Relaxed structures: In on AlSb(110)

The contact is strained to fit the semiconductor's face, in one or more orientations, and the learned potential PET-MAD chose the terminations. DFT then relaxed each cell, with the semiconductor's middle held.

A periodic cell with two interfaces (Al34In42Sb40), relaxed in r2SCAN:
116
Lattice="4.3701 6.1803 0 -8.7402 6.1803 0 -2.5182 -0.1041 42.221" pbc="T T T"
Sb -2.185 1.545 1.093
Al -8.74 6.18 1.093
Al -4.37 6.18 1.093
Al 0 6.18 1.093
Sb -6.555 7.725 1.093
Sb -2.185 7.725 1.093
Al -2.185 3.09 3.278
Sb -4.37 4.635 3.278
Sb 0 4.635 3.278
Al -6.555 9.27 3.278
Al -2.185 9.27 3.278
Sb -4.37 10.816 3.278
Sb -2.185 1.545 5.463
Al -8.74 6.18 5.463
Al -4.37 6.18 5.463
Al 0 6.18 5.463
Sb -6.555 7.725 5.463
Sb -2.185 7.725 5.463
Al -2.17 3.097 7.643
Sb -4.35 4.631 7.642
Sb 0 4.652 7.649
Al -6.583 9.271 7.621
Al -2.182 9.296 7.628
Sb -4.396 10.791 7.637
Sb -6.601 7.613 9.691
Sb -2.174 1.582 9.837
Al -8.807 6.131 9.83
Al -4.342 6.235 9.78
Al 0.021 6.239 9.802
Sb -2.16 7.76 9.794
Sb 0.082 4.825 12.04
Sb -4.363 4.953 12.107
In -6.631 9.041 12.087
Sb -4.465 10.854 12.084
In -2.174 3.184 12.204
In -2.143 9.297 12.188
In -6.989 7.754 14.605
In 0.453 5.911 14.657
In -4.308 6.21 14.692
In -1.737 7.984 14.664
In -5.018 11.878 14.706
In -2.086 2.112 14.834
In -4.526 9.062 16.031
In 0.23 3.409 16.326
In -6.808 5.162 16.291
In -4.237 3.528 16.381
In -1.942 5.625 16.731
In -6.117 11.079 17.777
In -2.213 1.724 18.074
In -1.002 7.843 18.534
In -4.164 8.207 18.846
In -4.32 5.142 18.988
In -7.384 6.204 18.998
In 0.447 2.906 19.255
In 0.424 5.805 20.174
In -4.984 10.602 20.643
In -2.214 3.463 20.67
In -6.331 3.628 20.691
In -2.51 6.566 21.261
In -6.101 7.858 21.318
In -1.806 0.622 22.065
In 0.157 2.855 22.739
In -4.268 3.069 22.805
In -7.644 5.687 23.001
In -0.165 5.86 23.299
In -4.621 6.08 23.45
In -2.833 8.836 23.608
In -5.751 9.782 23.826
In -2.221 4.227 24.818
In 2.031 5.978 25.39
Sb -0.264 1.746 25.514
In -0.393 7.922 25.525
In -6.383 6.689 25.896
In -3.325 7.054 26.091
In -4.713 8.988 27.813
Sb -6.856 4.631 27.901
Sb -6.815 10.875 27.938
Al -4.729 3.048 27.976
In -0.36 3.096 28.008
Sb -2.672 4.738 27.954
Al -6.861 6.032 30.191
Al -2.532 6.119 30.249
Al 1.87 6.113 30.2
Sb -0.327 7.645 30.154
Sb -9.039 7.595 30.271
Sb -4.719 7.612 30.307
Al -4.696 2.984 32.368
Al -0.315 2.989 32.418
Sb -6.884 4.519 32.392
Sb -2.502 4.522 32.388
Al -4.714 9.19 32.43
Sb -6.892 10.735 32.381
Al -6.881 6.07 34.573
Al -2.514 6.075 34.572
Al 1.85 6.083 34.577
Sb -9.065 7.616 34.586
Sb -4.701 7.62 34.586
Sb -0.331 7.629 34.563
Al -4.703 2.986 36.758
Al -0.333 2.986 36.758
Sb -6.888 4.531 36.758
Sb -2.518 4.531 36.758
Al -4.703 9.166 36.758
Sb -6.888 10.711 36.758
Al -6.888 6.076 38.943
Al -2.518 6.076 38.943
Al 1.852 6.076 38.943
Sb -9.073 7.621 38.943
Sb -4.703 7.621 38.943
Sb -0.333 7.621 38.943
Al -4.703 2.986 41.128
Al -0.333 2.986 41.128
Sb -6.888 4.531 41.128
Sb -2.518 4.531 41.128
Al -4.703 9.166 41.128
Sb -6.888 10.711 41.128

A periodic cell with two interfaces (Al30In47Sb37), relaxed in r2SCAN:
114
Lattice="0 6.1803 0 -13.1104 0 0 3.8242 -0.6711 40.9419" pbc="T T T"
Al -8.74 0 1.093
Al -4.37 0 1.093
Al 0 0 1.093
Sb -10.925 1.545 1.093
Sb -6.555 1.545 1.093
Sb -2.185 1.545 1.093
Al -10.925 3.09 3.278
Al -6.555 3.09 3.278
Al -2.185 3.09 3.278
Sb -8.74 4.635 3.278
Sb -4.37 4.635 3.278
Sb 0 4.635 3.278
Al -8.74 0 5.463
Al -4.37 0 5.463
Al 0 0 5.463
Sb -10.925 1.545 5.463
Sb -6.555 1.545 5.463
Sb -2.185 1.545 5.463
Al -10.918 3.124 7.61
Al -2.227 3.119 7.613
Sb -0.018 4.619 7.638
Al -6.552 3.076 7.678
Sb -8.725 4.643 7.668
Sb -4.4 4.66 7.688
Sb -10.947 1.512 9.717
Al -8.728 0.031 9.847
Al -0.052 0.045 9.765
Sb -2.229 1.552 9.75
Al -4.381 -0.013 9.924
Sb -6.549 1.563 9.906
In -11.027 3.186 11.967
Sb -8.788 4.843 12.138
Sb -0.126 5.015 12.136
In -2.142 3.044 12.153
Sb -4.36 4.77 12.256
In -6.616 3.057 12.363
In -1.173 1.04 13.941
Sb -11.523 1.884 14.482
In -9.133 0.14 14.582
In -3.967 0.139 14.678
In -6.566 1.596 14.82
In 1.173 4.806 14.971
In -1.122 5.814 16.626
In -6.864 5.398 16.792
In -4.073 1.993 17.181
In -0.984 2.733 17.34
In -9.947 4.968 17.26
In -10.675 2.088 17.369
In -3.873 4.893 17.392
In -7.326 2.461 17.552
In 0.849 0.24 19.162
In -5.532 0.435 19.414
In -8.795 0.499 19.401
In -2.303 0.508 19.424
In 0.896 3.478 19.82
In -5.608 3.565 19.878
In -2.396 3.607 19.95
In -8.948 3.608 19.958
In -10.613 0.341 21.933
In -7.122 0.259 22.037
In -0.643 0.411 22.085
In -3.894 0.423 22.153
In -10.557 3.347 22.581
In -7.215 3.275 22.565
In -3.964 3.488 22.584
In -0.668 3.502 22.602
In -8.982 5.19 24.426
In -5.742 5.088 24.621
In -2.193 1.77 24.704
In 1.143 1.654 24.759
In 1.003 4.907 24.839
In -2.334 5.014 24.776
In -5.47 1.824 24.858
In -8.697 1.9 24.879
In -3.86 3.39 26.945
In -10.323 3.407 26.958
In -0.544 2.918 27.096
In -7.144 3.684 27.11
Sb -7.069 1.144 28.694
Sb -2.671 1.163 28.702
Sb 1.616 1.156 28.678
In -0.535 5.384 28.694
In -9.25 5.492 28.762
In -4.889 5.487 28.758
Al -7.086 2.393 31.083
Al -2.702 2.414 31.095
Al 1.632 2.408 31.08
Sb -9.278 3.942 31.16
Sb -4.902 3.946 31.163
Sb -0.533 3.971 31.187
Sb -7.095 0.87 33.287
Sb -2.727 0.875 33.288
Sb 1.651 0.877 33.283
Al -9.28 5.515 33.307
Al -4.91 5.519 33.309
Al -0.537 5.536 33.325
Al -7.101 2.419 35.479
Al -2.731 2.419 35.479
Al 1.639 2.419 35.479
Sb -9.286 3.964 35.479
Sb -4.916 3.964 35.479
Sb -0.546 3.964 35.479
Sb -7.101 0.874 37.664
Sb -2.731 0.874 37.664
Sb 1.639 0.874 37.664
Al -9.286 5.509 37.664
Al -4.916 5.509 37.664
Al -0.546 5.509 37.664
Al -7.101 2.419 39.849
Al -2.731 2.419 39.849
Al 1.639 2.419 39.849
Sb -9.286 3.964 39.849
Sb -4.916 3.964 39.849
Sb -0.546 3.964 39.849

A periodic cell with two interfaces (Al34In45Sb39), relaxed in r2SCAN:
118
Lattice="0 6.1803 0 -13.1104 0 0 -0.1917 3.0538 42.3737" pbc="T T T"
Sb -10.925 1.545 1.092
Sb -6.555 1.545 1.092
Sb -2.185 1.545 1.092
Al -13.11 6.18 1.092
Al -8.74 6.18 1.092
Al -4.37 6.18 1.092
Al -10.925 3.09 3.278
Al -6.555 3.09 3.278
Al -2.185 3.09 3.278
Sb -13.11 4.635 3.278
Sb -8.74 4.635 3.278
Sb -4.37 4.635 3.278
Sb -10.925 1.545 5.463
Sb -6.555 1.545 5.463
Sb -2.185 1.545 5.463
Al -13.11 6.18 5.463
Al -8.74 6.18 5.463
Al -4.37 6.18 5.463
Al -10.928 3.096 7.643
Sb -13.12 4.631 7.645
Sb -8.738 4.629 7.634
Al -6.548 3.088 7.66
Al -2.194 3.084 7.657
Sb -4.368 4.642 7.655
Sb -10.933 1.543 9.817
Sb -6.552 1.534 9.848
Al -13.118 6.196 9.816
Al -8.741 6.19 9.803
Sb -2.188 1.556 9.859
Al -4.371 6.171 9.86
Sb -8.74 4.613 11.941
Al -10.931 3.12 11.973
Al -2.146 3.146 12.027
Sb -4.392 4.574 12.014
Sb -13.084 4.709 12.028
Al -6.593 3.042 12.065
Sb -2.08 1.673 14.245
Al -13.037 6.32 14.193
Sb -10.95 1.808 14.303
In -4.329 6.164 14.349
Sb -6.627 1.616 14.351
In -8.873 6.049 14.386
In -9.801 3.969 16.18
In -12.861 5.007 16.584
In -1.766 2.912 16.823
In -6.598 2.971 16.909
In -4.248 4.88 16.854
In -12.056 1.849 17.425
In -9.098 1.746 18.184
In -2.074 6.453 18.389
In -7.815 5.179 18.633
In -5.434 6.934 18.666
In -10.912 5.228 18.861
In -3.712 3.175 19.111
In -11.388 2.635 20.492
In -8.199 3.069 20.762
In -0.149 5.898 20.798
In -1.352 2.799 20.861
In -3.529 6.351 21.192
In -9.717 6.357 21.491
In -6.685 6.61 21.469
In -5.257 3.431 21.55
In -9.966 3.873 23.223
In -13.033 4.328 23.448
In -3.082 4.462 23.484
In -11.848 7.459 23.493
In -1.822 7.709 23.625
In -6.911 4.578 23.73
In -5.125 7.606 23.956
In -8.404 7.42 24.265
In -4.964 5.28 25.968
In -11.766 5.684 26.02
In -1.819 5.772 26.023
In -10.618 2.572 26.135
In -3.361 2.69 26.149
In -8.767 4.99 26.209
In -6.743 2.7 26.499
In -0.431 3.015 26.744
In -6.795 6.366 28.135
In -9.776 6.935 28.348
In -3.798 6.863 28.313
In -0.148 6.537 28.587
In -0.178 3.042 29.98
In -4.45 2.904 30.114
Sb -2.391 4.935 30.107
In -9.04 2.92 30.158
Sb -11.094 4.941 30.169
Sb -6.745 4.579 30.337
Al -2.354 6.161 32.522
Sb -0.193 7.744 32.519
Al -6.742 6.099 32.56
Al -11.145 6.158 32.56
Sb -8.93 7.639 32.605
Sb -4.561 7.652 32.585
Al -8.932 3.054 34.736
Al -4.552 3.055 34.731
Al -0.195 3.059 34.728
Sb -11.124 4.59 34.725
Sb -6.742 4.578 34.747
Sb -2.369 4.601 34.706
Al -11.117 6.144 36.911
Al -6.747 6.144 36.911
Al -2.377 6.144 36.911
Sb -8.932 7.689 36.911
Sb -4.562 7.689 36.911
Sb -0.192 7.689 36.911
Al -8.932 3.054 39.096
Al -4.562 3.054 39.096
Al -0.192 3.054 39.096
Sb -11.117 4.599 39.096
Sb -6.747 4.599 39.096
Sb -2.377 4.599 39.096
Al -11.117 6.144 41.281
Al -6.747 6.144 41.281
Al -2.377 6.144 41.281
Sb -8.932 7.689 41.281
Sb -4.562 7.689 41.281
Sb -0.192 7.689 41.281

A periodic cell with two interfaces (Al32In42Sb36), relaxed in r2SCAN:
110
Lattice="4.3701 6.1803 0 -8.7402 6.1803 0 4.3891 -2.0158 39.9711" pbc="T T T"
Al -4.37 6.18 1.093
Al 0 6.18 1.093
Al 4.37 6.18 1.093
Sb -6.555 7.725 1.093
Sb -2.185 7.725 1.093
Sb 2.185 7.725 1.093
Al -2.185 3.09 3.278
Al 2.185 3.09 3.278
Sb -4.37 4.635 3.278
Sb 0 4.635 3.278
Al -2.185 9.27 3.278
Sb -4.37 10.816 3.278
Al -4.37 6.18 5.463
Al 0 6.18 5.463
Al 4.37 6.18 5.463
Sb -6.555 7.725 5.463
Sb -2.185 7.725 5.463
Sb 2.185 7.725 5.463
Al -2.169 3.099 7.642
Al 2.195 3.121 7.61
Sb -4.34 4.64 7.642
Al -2.15 9.271 7.644
Sb -4.348 10.81 7.636
Sb 0.011 4.652 7.673
Sb 2.21 1.528 9.719
Al -4.336 6.199 9.809
Al 4.374 6.235 9.767
Sb -2.128 7.729 9.832
Sb 2.19 7.757 9.833
Al 0.052 6.172 9.888
Al -2.095 9.448 11.881
Sb 4.451 4.727 11.952
Sb -4.392 4.905 12.138
In 2.308 2.885 12.211
Sb 0.127 4.722 12.176
In -2.18 3.09 12.264
In -5.584 6.917 13.979
In -2.156 8.284 14.313
In 4.571 5.908 14.54
In -0.22 6.071 14.679
In 2.423 7.889 14.742
In 4.072 3.078 15.943
In -3.331 6.115 16.049
In -1.844 10.925 16.194
In 2.037 5.193 16.501
In 0.073 8.629 16.597
In 1.114 1.9 16.745
In -1.285 3.978 16.68
In -3.296 8.312 18.402
In 4.344 5.195 18.62
In 2.329 7.685 18.608
In -5.834 6.411 18.823
In -0.802 6.666 18.784
In -3.507 4.444 19.065
In 0.453 3.837 19.304
In -2.19 10.21 20.704
In 0.919 1.162 20.989
In 2.28 5.757 21.123
In 4.045 2.048 21.165
In -0.048 8.18 21.428
In -1.601 2.911 21.507
In -2.08 5.902 21.477
In 2.156 3.401 23.114
In 4.942 5.002 23.083
In -4.299 6.403 23.567
In 0.342 5.91 23.695
In -1.185 9.742 23.852
In 3.18 7.307 23.96
In -2.307 4.183 24.235
In 1.937 0.811 25.139
In 4.528 2.868 25.213
In -1.915 7.115 25.502
In 0.364 3.301 25.562
In 0.992 7.969 26.017
In 4.358 4.173 27.73
Sb 2.289 -0.376 27.757
In -4.281 3.958 27.759
Sb 2.156 5.997 27.874
Sb -2.117 5.763 28.012
Al 0.099 4.327 28.062
Al 2.23 1.056 30.063
Sb 0.06 2.627 30.129
Sb 4.376 2.63 30.134
Al -2.18 7.281 30.195
Al 2.215 7.293 30.188
Sb 0.011 8.778 30.251
Sb 2.2 -0.452 32.29
Al 0.046 4.163 32.323
Al 4.397 4.164 32.322
Sb -2.156 5.696 32.338
Sb 2.226 5.711 32.334
Al -4.36 4.194 32.359
Al 2.204 1.074 34.508
Sb 0.019 2.619 34.508
Sb 4.389 2.619 34.508
Al -2.166 7.255 34.508
Al 2.204 7.255 34.508
Sb 0.019 8.8 34.508
Sb 2.204 -0.471 36.694
Al -4.351 4.165 36.694
Al 0.019 4.165 36.694
Al 4.389 4.164 36.694
Sb -2.166 5.71 36.694
Sb 2.204 5.71 36.694
Al 2.204 1.074 38.879
Sb 0.019 2.619 38.879
Sb 4.389 2.619 38.879
Al -2.166 7.255 38.879
Al 2.204 7.255 38.879
Sb 0.019 8.8 38.879
